Relaxed surfaces of WMo3 (Ibam)

Miller indices refer to the conventional cell with roughly a = 10.1 Å, b = 10.1 Å, c = 5.2 Å. A slab's termination, or an adsorbate's site, needn't be the most stable one. Unless it was free, the lattice is the bulk crystal's, which may come from another functional.

A (001) slab (60 Mo and 20 W atoms), relaxed in r2SCAN with the first 32 atoms held:
80
Lattice="10.1171 0 0 0 10.2501 0 0 0 25.9014" pbc="T T F"
W 2.656 0.655 11.09
Mo 8.233 1.879 11.09
Mo 5.688 2.424 11.09
Mo 0.629 2.702 11.09
Mo 3.175 3.246 11.09
W 7.715 4.47 11.09
W 2.402 5.78 11.09
Mo 6.942 7.004 11.09
Mo 9.488 7.549 11.09
Mo 4.429 7.827 11.09
Mo 1.884 8.371 11.09
W 7.461 9.595 11.09
Mo 0 0 12.331
Mo 5.059 0 12.331
Mo 0 5.125 12.331
Mo 5.059 5.125 12.331
W 7.461 0.655 13.571
Mo 1.884 1.879 13.571
Mo 4.429 2.424 13.571
Mo 9.488 2.702 13.571
Mo 6.942 3.246 13.571
W 2.402 4.47 13.571
W 7.715 5.78 13.571
Mo 3.175 7.004 13.571
Mo 0.629 7.549 13.571
Mo 5.688 7.827 13.571
Mo 8.233 8.371 13.571
W 2.656 9.595 13.571
Mo 0 0 14.811
Mo 5.059 0 14.811
Mo 0 5.125 14.811
Mo 5.059 5.125 14.811
Mo 0 0 7.515
Mo 5.059 0 7.459
Mo 0 5.125 7.459
Mo 5.059 5.125 7.515
Mo 4.929 2.567 8.514
Mo 9.987 2.558 8.514
Mo 0.13 7.692 8.514
Mo 5.189 7.683 8.514
W 7.484 1.016 8.677
Mo 2.399 1.54 8.663
Mo 7.457 3.585 8.663
W 2.425 4.109 8.677
W 7.692 6.141 8.677
Mo 2.66 6.665 8.663
Mo 7.718 8.71 8.663
W 2.634 9.234 8.677
Mo 5.059 0 9.726
Mo 0 5.125 9.726
Mo 0 0 9.818
Mo 5.059 5.125 9.818
W 2.634 0.99 16.044
Mo 7.831 1.538 16.01
Mo 5.307 2.519 15.981
Mo 0.248 2.606 15.981
Mo 2.773 3.587 16.01
W 7.692 4.135 16.044
W 2.425 6.115 16.044
Mo 7.344 6.663 16.01
Mo 9.869 7.644 15.981
Mo 4.81 7.731 15.981
Mo 2.286 8.712 16.01
W 7.483 9.261 16.044
Mo 0 0 17.505
Mo 5.059 5.125 17.505
Mo 5.059 0 17.568
Mo 0 5.125 17.568
Mo 1.313 2.514 18.324
Mo 3.81 2.546 18.293
Mo 6.371 2.611 18.324
Mo 8.869 2.579 18.293
Mo 3.746 7.639 18.324
Mo 1.248 7.671 18.293
Mo 6.307 7.704 18.293
Mo 8.804 7.736 18.324
W 7.588 0.037 18.431
W 2.53 5.088 18.431
W 7.588 5.162 18.431
W 2.529 10.213 18.431

A (010) slab (36 Mo and 12 W atoms), relaxed in r2SCAN with the first 16 atoms held:
48
Lattice="4.9606 0 0 0 10.1171 0 0 0 28.8912" pbc="T T F"
W 2.48 2.656 12.495
W 0 7.461 12.495
Mo 1.24 0 13.15
Mo 3.72 0 13.15
Mo 1.24 5.059 13.15
Mo 3.72 5.059 13.15
W 0 2.656 13.806
W 2.48 7.461 13.806
Mo 2.48 1.884 15.029
Mo 0 8.233 15.029
Mo 2.48 4.429 15.574
Mo 0 5.688 15.574
Mo 0 0.629 15.852
Mo 2.48 9.488 15.852
Mo 0 3.175 16.396
Mo 2.48 6.942 16.396
Mo 1.24 0 7.616
Mo 3.72 0 7.616
W 2.48 2.469 7.653
W 0 7.648 7.653
Mo 1.24 5.059 8.261
Mo 3.72 5.059 8.261
W 0 2.303 8.679
W 2.48 7.815 8.679
Mo 2.48 3.202 9.998
Mo 0 6.915 9.998
Mo 2.48 0.592 10.193
Mo 0 9.526 10.193
Mo 0 4.355 10.805
Mo 2.48 5.762 10.805
Mo 0 1.822 11.249
Mo 2.48 8.295 11.249
W 2.48 2.491 17.761
W 0 7.626 17.761
Mo 1.24 0 18.115
Mo 3.72 0 18.115
Mo 1.24 5.059 18.295
Mo 3.72 5.059 18.295
W 0 2.339 19.061
W 2.48 7.778 19.061
Mo 2.48 0.784 20.449
Mo 2.48 3.299 20.412
Mo 0 6.818 20.412
Mo 0 9.333 20.449
Mo 0 4.356 20.85
Mo 2.48 5.761 20.85
Mo 0 1.725 21.431
Mo 2.48 8.392 21.431
